Relaxed crystal structures

Nb3TeBrCl6 (P3m1), relaxed in r2SCAN+rVV10:
{"group": "P3m1", "cell": {"a": 6.94, "c": 6.627}, "sites": [["Nb", "3d", 0.139, 0.861, 0], ["Te", "1a", 0, 0, 0.3201], ["Br", "1b", "1/3", "2/3", 0.7637], ["Cl", "3d", 0.4987, 0.5013, 0.1941], ["Cl", "3d", 0.8339, 0.1661, 0.766]]}

NbTeSeI2 (P-1), relaxed in r2SCAN+rVV10:
{"group": "P-1", "cell": {"a": 7.215, "b": 7.133, "c": 8.027, "alpha": 67.98, "beta": 112.66, "gamma": 120.25}, "sites": [["Nb", "2i", 0.1192, 0.2414, -0.0008], ["Te", "2i", 0.079, 0.9097, 0.3349], ["Se", "2i", 0.7534, 0.97, 0.1101], ["I", "2i", 0.5887, 0.3485, 0.2273], ["I", "2i", 0.1821, 0.5285, 0.2273]]}

Nb2Te3SeI4 (P1), relaxed in r2SCAN+rVV10:
{"group": "P1", "cell": {"a": 7.265, "b": 7.227, "c": 8.015, "alpha": 68.19, "beta": 111.92, "gamma": 120.08}, "sites": [["Nb", "1a", 0.12, 0.2424, 0.9993], ["Nb", "1a", 0.8804, 0.7577, 0.0007], ["Te", "1a", 0.0794, 0.9099, 0.3312], ["Se", "1a", 0.7567, 0.9695, 0.1123], ["Te", "1a", 0.9099, 0.0895, 0.6659], ["Te", "1a", 0.2681, 0.0343, 0.8766], ["I", "1a", 0.5863, 0.3547, 0.2286], ["I", "1a", 0.4157, 0.647, 0.7735], ["I", "1a", 0.1743, 0.5219, 0.2294], ["I", "1a", 0.8281, 0.4758, 0.775]]}

NbTeSI2 (P-1), relaxed in r2SCAN+rVV10:
{"group": "P-1", "cell": {"a": 7.168, "b": 7.043, "c": 8.048, "alpha": 67.49, "beta": 113.62, "gamma": 120.39}, "sites": [["Nb", "2i", 0.1183, 0.24, 0.9993], ["Te", "2i", 0.0721, 0.9071, 0.3371], ["S", "2i", 0.7693, 0.9721, 0.1021], ["I", "2i", 0.5922, 0.3413, 0.2272], ["I", "2i", 0.1919, 0.5337, 0.2275]]}

Nb2TeSe3I4 (P1), relaxed in r2SCAN+D4:
{"group": "P1", "cell": {"a": 7.22, "b": 7.094, "c": 8.014, "alpha": 68.02, "beta": 112.42, "gamma": 120.46}, "sites": [["Nb", "1a", 0.1185, 0.2395, 0.9992], ["Nb", "1a", 0.8797, 0.7563, 0.001], ["Te", "1a", 0.074, 0.9083, 0.335], ["Se", "1a", 0.925, 0.0798, 0.6968], ["Se", "1a", 0.7504, 0.9675, 0.1097], ["Se", "1a", 0.2379, 0.031, 0.8794], ["I", "1a", 0.5857, 0.3415, 0.2264], ["I", "1a", 0.4131, 0.6507, 0.7692], ["I", "1a", 0.18, 0.528, 0.227], ["I", "1a", 0.8195, 0.4703, 0.7698]]}

NbTeSeI2 (C2/m), relaxed in r2SCAN+D4:
{"group": "C2/m", "cell": {"a": 7.222, "b": 12.34, "c": 7.894, "beta": 113.11}, "sites": [["Nb", "4g", 0, 0.121, 0], ["Te", "4i", 0.1652, 0, 0.3326], ["Se", "4i", 0.3247, 0, 0.107], ["I", "8j", 0.7796, 0.2059, 0.2266]]}

NbTeSeBr2 (P-1), relaxed in r2SCAN+D4:
{"group": "P-1", "cell": {"a": 6.747, "b": 6.855, "c": 7.926, "alpha": 67.06, "beta": 111.86, "gamma": 119.35}, "sites": [["Nb", "2i", 0.124, 0.2498, 0.0001], ["Te", "2i", 0.0813, 0.8918, 0.3393], ["Se", "2i", 0.7386, 0.9632, 0.1171], ["Br", "2i", 0.5819, 0.3524, 0.2133], ["Br", "2i", 0.1663, 0.5155, 0.2125]]}

NbTeSeI2 (P1), relaxed in r2SCAN+D4:
{"group": "P1", "cell": {"a": 7.276, "b": 7.188, "c": 7.967, "alpha": 68.67, "beta": 111.26, "gamma": 120.31}, "sites": [["Nb", "1a", 0.12, 0.2424, 0.9993], ["Nb", "1a", 0.8802, 0.7579, 0.0009], ["Se", "1a", 0.0717, 0.9206, 0.3], ["Se", "1a", 0.7631, 0.9671, 0.1227], ["Te", "1a", 0.915, 0.0872, 0.6653], ["Te", "1a", 0.27, 0.0344, 0.8758], ["I", "1a", 0.5816, 0.3535, 0.2325], ["I", "1a", 0.4198, 0.6494, 0.7749], ["I", "1a", 0.1706, 0.5239, 0.232], ["I", "1a", 0.8316, 0.4736, 0.7752]]}

NbTeSeI2 (P-1), relaxed in r2SCAN+D4:
{"group": "P-1", "cell": {"a": 7.275, "b": 7.209, "c": 7.756, "alpha": 67.94, "beta": 109.49, "gamma": 120.18}, "sites": [["Nb", "2i", 0.1201, 0.2424, -0.001], ["Se", "2i", 0.0763, 0.9109, 0.3064], ["Te", "2i", 0.7385, 0.9543, 0.1512], ["I", "2i", 0.5704, 0.3424, 0.2337], ["I", "2i", 0.1597, 0.5178, 0.2324]]}

Nb2TeSe3I4 (P-1), relaxed in r2SCAN+rVV10:
{"group": "P-1", "cell": {"a": 7.219, "b": 7.104, "c": 15.492, "alpha": 67.23, "beta": 110.89, "gamma": 120.38}, "sites": [["Nb", "2i", 0.1202, 0.2436, -0.0006], ["Se", "2i", 0.0819, 0.909, 0.1558], ["Te", "2i", 0.738, 0.9535, 0.0756], ["I", "2i", 0.5771, 0.3392, 0.1189], ["I", "2i", 0.1676, 0.5167, 0.1183], ["Nb", "2i", 0.1189, 0.2406, 0.4993], ["Se", "2i", 0.0637, 0.9088, 0.6561], ["Se", "2i", 0.7564, 0.9612, 0.5641], ["I", "2i", 0.5745, 0.3348, 0.6169], ["I", "2i", 0.1708, 0.5225, 0.6167]]}

Nb2TeSe3I4 (Cm), relaxed in r2SCAN+rVV10:
{"group": "Cm", "cell": {"a": 7.169, "b": 12.201, "c": 7.64, "beta": 111.73}, "sites": [["Nb", "4b", 0, 0.1211, 0], ["Te", "2a", 0.1621, 0, 0.3403], ["Se", "2a", 0.3259, 0, 0.1073], ["Se", "2a", 0.8644, 0, 0.6914], ["Se", "2a", 0.6761, 0, 0.8774], ["I", "4b", 0.7694, 0.2026, 0.2301], ["I", "4b", 0.2231, 0.2069, 0.7654]]}

Nb2TeSe3I4 (Pc), relaxed in r2SCAN+rVV10:
{"group": "Pc", "cell": {"a": 7.244, "b": 7.363, "c": 13.516, "beta": 100.68}, "sites": [["Nb", "2a", 0.9346, 0.1552, 0.3469], ["Nb", "2a", 0.066, 0.148, 0.1534], ["Te", "2a", 0.1853, 0.4137, 0.2977], ["Se", "2a", 0.8402, 0.3931, 0.2046], ["Se", "2a", 0.1556, 0.9096, 0.2961], ["Se", "2a", 0.8423, 0.9077, 0.2087], ["I", "2a", 0.1514, 0.2061, 0.5397], ["I", "2a", 0.839, 0.1948, 0.9634], ["I", "2a", 0.601, 0.2552, 0.4098], ["I", "2a", 0.4011, 0.2309, 0.0906]]}
